Ba3Sr3TiO8 (C2/m)

Ba3Sr3TiO8 was modelled from Sr6TiO8 (Fm-3m; itself a constructed crystal) by replacing 50% of the Sr by Ba in an ordered pattern.

How was it computed?
Structure relaxed by HSE06 in the program VASP. Relaxed separately: r2SCAN (VASP) and the machine-learned potential SevenNet-l3i5+D3(BJ).

Computing times, on virtual CPUs of a shared Intel Xeon server
Method | k-points | One run
HSE06 (VASP) | 2×2×2 | 4.6 min on 16 CPUs
r2SCAN (VASP) | 5×5×5 | 3.5 min on 12 CPUs
OFR2 (VASP) | 5×5×5 | 22 min on 4 CPUs
HSEsol (VASP) | 2×2×2 | 4.6 min on 16 CPUs
HSE06+BSE (VASP) | 4×4×4 | 55 min on 16 CPUs
SevenNet-l3i5+D3(BJ) | n/a | under 1 s on 1 CPU
One run is the wall time to compute the 15-atom cell from scratch, at fixed geometry with those k-points, plus any analysis of its bands, orbitals and charges, which differs between methods. Semilocal runs correct the energies, forces and stresses of HSE06 (VASP) and HSEsol (VASP) for a coarse k-mesh, and a single run's time leaves them out. The time of a method with +BSE in its name includes its semilocal bands and screening, but not the run whose gap it borrows.

A machine-learned potential finds that this structure, once disturbed, distorts and gains at least 21 meV per atom. The HSE06 k-mesh is coarse, which can put its gap about 0.05 eV off.

What does the calculation predict?
Method | Band gap (eV) | Formation energy (eV/atom) | Volume per atom (Å³) | Bulk modulus (GPa)
HSE06 | 3.82 | −2.812 | 18.43 | n/a
r2SCAN | 2.83 | −2.993 | 18.57 | n/a
SevenNet-l3i5+D3(BJ) | n/a | −2.761 | 18.75 | 82

In HSE06 the gap is direct; the valence edge is mainly O p. TASK in the program GPAW has no result, as it didn't converge within the allowed steps. Excitons were added by the Bethe-Salpeter equation (HSE06+BSE, in VASP), on r2SCAN bands moved rigidly to the gap of HSE06. The equation's k-mesh and limited bands can put its refractive index 5% off, or 10% near the absorption edge. HSE06's gap is often 1 to 3 eV too narrow in a wide-gap crystal, and about 1 eV in a thin film, which puts the excitons too low by as much, and an index up to 15% too high. In HSE06+BSE, the mean refractive index at 589 nm is 2.05.

What is known of its stability?
At 0 K, SevenNet-l3i5+D3(BJ) finds it unstable, with imaginary vibration at the zone centre (down to 110i cm⁻¹).

Where are the atoms?
The crystal is monoclinic (C2/m). Its primitive cell in extended XYZ format, in Å:
15
Lattice="-0.0574 5.1654 5.1471 5.1413 0 5.0896 5.1987 5.1654 -0.0575" pbc="T T T"
O 2.571 2.517 2.545
O 7.712 7.813 7.634
O 2.034 5.165 5.156
O 8.249 5.165 5.023
O 5.141 2.034 5.09
O 5.141 8.297 5.09
O 5.218 5.165 1.938
O 5.064 5.165 8.241
Ti 0 0 0
Ba -0.029 2.583 2.574
Ba 2.571 5.165 2.545
Ba 5.17 2.583 2.516
Sr 2.571 0 2.545
Sr 2.542 2.583 5.118
Sr 2.599 2.583 -0.029